Relaxed structures: Cmcm ScSi(111) on Fm-3m Cu(100)

2 cells of ScSi(111) on 9 of Cu(100), with [10-1] along [01-3]; the film is strained by +4.7% and −1.3% in the plane and −0.1% along its normal. The learned potential PET-MAD placed the film on the substrate, for up to three pairs of terminations. DFT then relaxed up to 6 Å on each side of the interface, with the rest of the substrate held and the rest of the film rigid, and the same atoms of each slab alone.

The interface (63 Cu, 20 Sc and 20 Si atoms), relaxed in r2SCAN+rVV10:
103
Lattice="2.5239 5.0479 0 -10.0957 2.5239 0 0 0 38.4" pbc="T T F"
Cu -7.572 2.523 7.415
Cu -5.048 2.523 7.415
Cu -2.524 2.523 7.415
Cu 0 2.523 7.415
Cu -7.572 5.047 7.415
Cu -5.048 5.047 7.415
Cu -2.524 5.047 7.415
Cu 0 5.047 7.415
Cu 2.524 5.047 7.415
Cu -3.787 1.261 9.133
Cu -1.263 1.261 9.133
Cu -8.834 3.784 9.133
Cu -6.31 3.784 9.133
Cu -3.787 3.784 9.133
Cu -1.263 3.784 9.133
Cu 1.261 3.784 9.133
Cu -6.31 6.308 9.133
Cu -3.787 6.308 9.133
Cu 0.001 0.001 10.911
Cu -7.571 2.525 10.911
Cu -5.047 2.525 10.911
Cu -2.523 2.525 10.911
Cu 0.001 2.525 10.911
Cu -7.571 5.049 10.911
Cu -5.047 5.049 10.911
Cu -2.523 5.049 10.911
Cu 0.001 5.049 10.911
Cu -3.786 1.262 12.665
Cu -1.262 1.262 12.665
Cu -8.834 3.786 12.665
Cu -6.31 3.786 12.665
Cu -3.786 3.786 12.665
Cu -1.262 3.786 12.665
Cu 1.262 3.786 12.665
Cu -6.31 6.31 12.665
Cu -3.786 6.31 12.665
Cu -7.545 2.51 14.407
Cu -5.006 2.499 14.443
Cu -0.041 2.538 14.437
Cu -7.565 5.048 14.431
Cu -5.007 5.037 14.436
Cu 2.483 5.04 14.429
Cu -2.527 2.549 14.488
Cu -2.514 5.054 14.512
Cu -0.033 5.079 14.459
Cu -8.878 3.743 16.09
Cu -6.247 3.733 16.145
Cu -6.235 6.309 16.144
Cu 1.193 3.79 16.173
Cu -3.762 1.32 16.342
Cu -1.302 1.28 16.281
Cu -3.797 3.813 16.306
Cu -1.244 3.804 16.328
Cu -3.783 6.355 16.288
Cu -7.505 4.988 17.627
Cu -7.635 7.417 17.884
Cu 0.154 2.386 18.049
Cu -7.734 2.604 18.026
Cu -2.502 5.205 17.992
Cu -2.488 2.564 18.123
Cu -5.258 2.712 18.223
Cu -5.062 5.158 18.184
Cu 0.035 4.942 18.273
Si -9.341 3.27 19.837
Si -3.239 4.123 19.827
Sc -7.679 5.471 20.058
Sc -3.973 1.394 20.163
Sc -0.855 3.043 20.538
Si -5.459 3.92 20.573
Si 0.954 5.278 20.596
Sc -4.621 6.71 20.55
Si -4.993 2.278 22.45
Si 1.356 3.601 22.421
Sc -9.513 3.329 22.535
Sc -3.229 4.534 22.539
Sc -2.627 1.002 23.144
Sc -6.418 4.773 23.118
Si -7.227 1.999 23.297
Si -0.89 3.288 23.291
Si -0.432 1.598 24.994
Si -4.218 5.384 24.994
Sc -4.96 2.588 25.148
Sc 1.35 3.85 25.148
Sc -8.22 2.837 25.741
Sc -1.91 4.099 25.741
Si -2.653 1.303 25.895
Si -6.439 5.089 25.895
Si -5.957 3.428 27.577
Si 0.353 4.69 27.577
Sc -0.427 1.909 27.745
Sc -4.213 5.695 27.745
Sc -3.645 2.154 28.323
Sc -7.431 5.94 28.323
Si -8.186 3.13 28.453
Si -1.877 4.391 28.453
Si -1.46 2.777 30.283
Sc -5.932 3.764 30.294
Sc 0.378 5.026 30.294
Si -5.246 6.563 30.283
Sc -9.178 3.939 30.816
Sc -2.868 5.201 30.816
Si -3.68 2.344 31.105
Si -7.465 6.13 31.105

The strained slab of Cmcm ScSi(111) alone (20 Sc and 20 Si atoms), relaxed in r2SCAN+rVV10:
40
Lattice="2.5239 5.0479 0 -10.0957 2.5239 0 0 0 25.6" pbc="T T F"
Si -9.472 3.134 7.131
Si -3.163 4.396 7.131
Sc -3.97 1.557 7.404
Sc -7.755 5.343 7.404
Sc -0.892 2.981 7.942
Si -5.383 3.968 7.923
Si 0.927 5.23 7.923
Sc -4.678 6.767 7.942
Si -4.952 2.334 9.78
Si 1.358 3.596 9.78
Sc -9.508 3.319 9.906
Sc -3.199 4.581 9.906
Sc -2.611 1.028 10.487
Sc -6.397 4.814 10.487
Si -7.191 2.041 10.652
Si -0.881 3.303 10.652
Si -0.409 1.631 12.351
Si -4.195 5.417 12.351
Sc -4.936 2.621 12.505
Sc 1.374 3.883 12.505
Sc -8.196 2.871 13.097
Sc -1.886 4.133 13.097
Si -2.629 1.337 13.252
Si -6.415 5.122 13.252
Si -5.934 3.462 14.934
Si 0.376 4.723 14.934
Sc -0.403 1.942 15.102
Sc -4.189 5.728 15.102
Sc -3.622 2.187 15.68
Sc -7.407 5.973 15.68
Si -8.163 3.163 15.809
Si -1.853 4.425 15.809
Si -1.437 2.81 17.64
Si -5.223 6.596 17.64
Sc -5.909 3.797 17.651
Sc 0.401 5.059 17.651
Sc -9.155 3.973 18.172
Sc -2.845 5.235 18.172
Si -3.656 2.377 18.462
Si -7.442 6.163 18.462
